Relaxed surfaces of BiAsSe3 (R3m)

Miller indices refer to the conventional cell with roughly a = 4.0 Å, c = 30.6 Å. A slab's termination, or an adsorbate's site, needn't be the most stable one. Unless it was free, the lattice is the bulk crystal's, which may come from another functional.

A (0001) slab (2 As, 2 Bi and 6 Se atoms), relaxed in r2SCAN+rVV10 with the first 4 atoms held:
10
Lattice="3.9536 0 0 -1.9768 3.4239 0 0 0 30.785" pbc="T T F"
Bi 0 0 12.301
Se 1.977 1.141 13.965
Se 0 2.283 16.82
As 0 0 18.182
Se 0 0 7.239
As 1.977 1.141 8.597
Se 0 2.283 10.299
Se 1.977 1.141 19.875
Bi 0 2.283 21.888
Se 0 0 23.547

A (01-18) slab (6 As, 6 Bi and 18 Se atoms), relaxed in r2SCAN+rVV10 with the first 10 atoms held:
30
Lattice="3.9536 0 0 0 13.2415 0 0 0 28.1966" pbc="T T F"
Se 0 12.514 12.19
As 1.977 1.046 12.302
Se 0 3.06 12.643
Bi 1.977 5.306 13.207
Se 0 7.298 13.527
Se 1.977 10.153 14.669
As 0 11.927 14.782
Se 1.977 0.699 15.123
Bi 0 2.946 15.686
Se 1.977 4.937 16.007
Se 0 3.668 7.353
Se 0 7.489 7.648
As 1.977 5.598 7.653
Bi 1.977 10.191 7.997
Se 0 12.017 8.127
Se 1.977 1.382 9.686
As 0 3.114 9.711
Se 1.977 5.285 10.061
Bi 0 7.663 10.555
Se 1.977 9.672 10.718
Se 0 7.701 17.234
As 1.977 9.43 17.629
Se 0 11.51 17.886
Bi 1.977 0.618 18.235
Se 0 2.586 18.523
Se 1.977 5.291 19.408
As 0 6.844 19.555
Se 1.977 9.109 20.107
Bi 0 11.26 20.603
Se 1.977 0.065 20.949

A (0 1 -1 11) slab (6 As, 6 Bi and 18 Se atoms), relaxed in r2SCAN+rVV10 with the first 13 atoms held:
30
Lattice="3.9536 0 0 1.9768 15.7982 0 0 0 27.4331" pbc="T T F"
Se 3.954 9.005 11.387
As 1.977 10.738 11.776
Se 3.954 3.644 11.889
Se 3.954 12.674 12.43
Bi 1.977 14.804 13.339
Se 1.977 6.284 13.465
As 3.954 8.018 13.855
Se 1.977 0.923 13.968
Se 1.977 9.953 14.508
Bi 3.954 12.083 15.417
Se 3.954 3.563 15.544
As 1.977 5.297 15.933
Se 1.977 14 16.046
Se 3.954 14.222 7.312
As 3.954 0.311 7.95
Se 1.977 2.138 8.246
Se 1.977 11.529 9.236
Bi 3.954 4.701 9.302
As 3.954 13.241 9.505
Se 1.977 6.482 9.708
Se 1.977 15.334 10.265
Bi 1.977 1.739 11.192
Se 3.954 7.249 16.708
Se 1.977 0.905 17.349
Bi 1.977 9.473 17.658
As 3.954 2.422 17.752
Se 3.954 11.394 18.185
Se 1.977 4.51 18.562
Bi 3.954 6.417 19.352
Se 1.977 8.433 20.147
